Relaxed surfaces of CoPd7 (I4/mmm)

Miller indices refer to the conventional cell with roughly a = 3.9 Å, c = 15.7 Å. A slab's termination, or an adsorbate's site, needn't be the most stable one. Unless it was free, the lattice is the bulk crystal's, which may come from another functional.

A (114) slab (5 Co and 35 Pd atoms, net moment 23.9 μB), relaxed in r2SCAN:
40
Lattice="5.4626 0 0 2.7313 9.5477 0 0 0 23.3123" pbc="T T F"
Pd 1.349 2.358 7.158
Pd 4.114 2.358 7.158
Pd 2.731 4.816 7.202
Pd 5.463 4.784 7.187
Pd 4.097 7.235 7.206
Pd 6.828 7.235 7.206
Pd 5.463 9.547 7.185
Co 5.463 0.036 7.317
Pd 1.373 0.795 9.401
Pd 4.089 0.795 9.401
Pd 2.731 3.217 9.413
Pd 5.463 3.242 9.439
Pd 2.731 7.989 9.431
Co 5.463 7.998 9.375
Pd 4.096 5.661 9.462
Pd 6.829 5.661 9.462
Pd 5.463 1.626 11.642
Pd 4.1 8.757 11.622
Pd 6.825 8.757 11.622
Pd 2.731 1.671 11.67
Pd 1.362 4.088 11.69
Pd 4.1 4.088 11.69
Co 2.731 6.422 11.656
Pd 5.463 6.422 11.656
Pd 2.731 0.055 13.873
Pd 5.463 0.08 13.9
Pd 1.358 2.502 13.912
Pd 4.105 2.502 13.912
Co 5.463 4.847 13.938
Pd 2.731 4.856 13.882
Pd 4.096 7.183 13.851
Pd 6.829 7.183 13.851
Co 2.731 3.261 15.995
Pd 5.463 3.298 16.128
Pd 4.097 5.61 16.106
Pd 6.828 5.61 16.106
Pd 2.731 8.029 16.11
Pd 5.463 8.06 16.125
Pd 1.383 0.939 16.154
Pd 4.08 0.939 16.154

A (001) slab (2 Co and 14 Pd atoms, net moment 8.5 μB), relaxed in r2SCAN with the first 8 atoms held:
16
Lattice="3.8626 0 0 0 3.8626 0 0 0 27.9405" pbc="T T F"
Co 0 0 11.075
Pd 1.931 1.931 11.075
Pd 1.931 0 12.97
Pd 0 1.931 12.97
Pd 0 0 15.01
Pd 1.931 1.931 14.971
Pd 1.931 0 17.011
Pd 0 1.931 17.011
Pd 0 0 7.192
Pd 1.931 1.931 7.233
Pd 1.931 0 9.192
Pd 0 1.931 9.192
Pd 0 0 18.892
Co 1.931 1.931 18.948
Pd 1.931 0 20.772
Pd 0 1.931 20.772

A (116) slab (12 Co and 84 Pd atoms, net moment 55.7 μB), relaxed in r2SCAN:
96
Lattice="5.4626 0 0 0 22.6679 0 0 0 25.6309" pbc="T T F"
Pd 0 8.251 7.267
Pd 2.731 8.261 7.286
Pd 1.37 10.596 7.727
Pd 4.093 10.596 7.727
Pd 1.362 21.975 7.778
Pd 4.101 21.975 7.778
Pd 0 1.547 8.115
Pd 0 12.834 8.121
Co 2.731 1.493 8.272
Co 2.731 12.826 8.263
Pd 1.391 3.789 8.514
Pd 4.071 3.789 8.514
Pd 1.384 15.119 8.534
Pd 4.079 15.119 8.534
Pd 2.731 6.149 8.942
Pd 0 6.172 8.972
Pd 2.731 17.464 9.035
Pd 0 17.485 9.064
Pd 1.371 19.84 9.478
Pd 4.091 19.84 9.478
Pd 1.369 8.545 9.613
Pd 4.094 8.545 9.613
Co 0 10.861 9.993
Co 0 22.171 9.991
Pd 2.731 10.83 10.055
Pd 2.731 22.135 10.053
Pd 1.352 1.807 10.461
Pd 4.11 1.807 10.461
Pd 1.358 13.139 10.451
Pd 4.104 13.139 10.451
Pd 0 4.188 10.88
Pd 2.731 4.209 10.91
Pd 0 15.508 10.913
Pd 2.731 15.526 10.939
Pd 1.367 6.549 11.413
Pd 4.096 6.549 11.413
Pd 1.369 17.908 11.449
Pd 4.093 17.908 11.449
Pd 0 20.192 11.836
Co 2.731 20.152 11.849
Pd 0 8.845 11.904
Co 2.731 8.849 11.911
Pd 1.361 11.143 12.341
Pd 4.102 11.143 12.341
Pd 1.361 22.471 12.325
Pd 4.102 22.471 12.325
Pd 0 2.208 12.834
Pd 2.731 2.177 12.798
Pd 0 13.54 12.832
Pd 2.731 13.509 12.797
Pd 1.37 4.574 13.29
Pd 4.092 4.574 13.29
Pd 1.371 15.914 13.306
Pd 4.092 15.914 13.306
Co 0 6.868 13.72
Pd 2.731 6.872 13.727
Co 0 18.232 13.782
Pd 2.731 18.192 13.795
Pd 1.364 9.168 14.218
Pd 4.098 9.168 14.218
Pd 1.362 20.477 14.182
Pd 4.101 20.477 14.182
Pd 0 0.191 14.692
Pd 2.731 0.209 14.718
Pd 0 11.507 14.721
Pd 2.731 11.529 14.751
Pd 1.373 2.578 15.18
Pd 4.089 2.578 15.18
Pd 1.379 13.91 15.17
Pd 4.084 13.91 15.17
Pd 0 4.887 15.576
Co 2.731 4.856 15.638
Pd 0 16.25 15.578
Co 2.731 16.213 15.639
Pd 1.362 7.172 16.018
Pd 4.1 7.172 16.018
Pd 1.36 18.545 16.152
Pd 4.103 18.545 16.152
Pd 0 20.92 16.596
Pd 2.731 20.9 16.566
Pd 2.731 9.545 16.659
Pd 0 9.568 16.689
Pd 1.347 0.598 17.097
Pd 4.115 0.598 17.097
Pd 1.34 11.928 17.117
Pd 4.123 11.928 17.117
Co 0 2.89 17.368
Co 0 14.224 17.359
Pd 2.731 2.883 17.51
Pd 2.731 14.17 17.516
Pd 1.361 5.121 17.904
Pd 4.101 5.121 17.904
Pd 1.37 16.409 17.853
Pd 4.093 16.409 17.853
Pd 0 7.456 18.345
Pd 2.731 7.466 18.364

A (112) slab (8 Co and 56 Pd atoms, net moment 38 μB), relaxed in r2SCAN:
64
Lattice="5.4626 0 0 0 16.5865 0 0 0 24.6087" pbc="T T F"
Pd 0 10.97 7.261
Pd 2.731 11.013 7.286
Pd 1.341 0.369 7.846
Pd 4.122 0.369 7.846
Pd 1.347 8.678 7.834
Pd 4.116 8.678 7.834
Pd 2.731 14.748 8.443
Pd 2.731 6.474 8.468
Co 0 6.547 8.603
Co 0 14.806 8.563
Pd 1.356 12.575 9.04
Pd 4.106 12.575 9.04
Pd 1.366 4.285 9.071
Pd 4.097 4.285 9.071
Pd 2.731 1.939 9.615
Pd 0 1.964 9.634
Pd 0 10.205 9.78
Pd 2.731 10.189 9.778
Pd 1.376 7.831 10.415
Pd 4.087 7.831 10.415
Pd 1.376 16.154 10.372
Pd 4.086 16.154 10.372
Co 2.731 5.558 10.963
Pd 0 13.876 11.021
Co 2.731 13.869 10.972
Pd 0 5.578 11.063
Pd 1.363 3.334 11.641
Pd 4.1 3.334 11.641
Pd 1.363 11.657 11.69
Pd 4.1 11.657 11.69
Pd 0 0.972 12.271
Pd 2.731 1.013 12.289
Pd 0 9.277 12.32
Pd 2.731 9.318 12.338
Pd 1.368 15.22 12.919
Pd 4.094 15.22 12.919
Pd 1.369 6.956 12.968
Pd 4.094 6.956 12.968
Pd 2.731 4.712 13.546
Co 0 4.732 13.646
Co 0 13.007 13.637
Pd 2.731 13 13.587
Pd 1.355 2.459 14.194
Pd 4.107 2.459 14.194
Pd 1.355 10.722 14.237
Pd 4.108 10.722 14.237
Pd 0 0.101 14.83
Pd 2.731 0.085 14.828
Pd 2.731 8.326 14.974
Pd 0 8.351 14.994
Pd 1.365 6.005 15.538
Pd 4.097 6.005 15.538
Pd 1.375 14.301 15.569
Pd 4.088 14.301 15.569
Co 2.731 3.742 16.006
Co 2.731 12.07 16.046
Pd 0 3.816 16.141
Pd 0 12.129 16.166
Pd 1.385 1.612 16.775
Pd 4.078 1.612 16.775
Pd 1.39 9.921 16.762
Pd 4.072 9.921 16.762
Pd 0 15.864 17.323
Pd 2.731 15.907 17.348
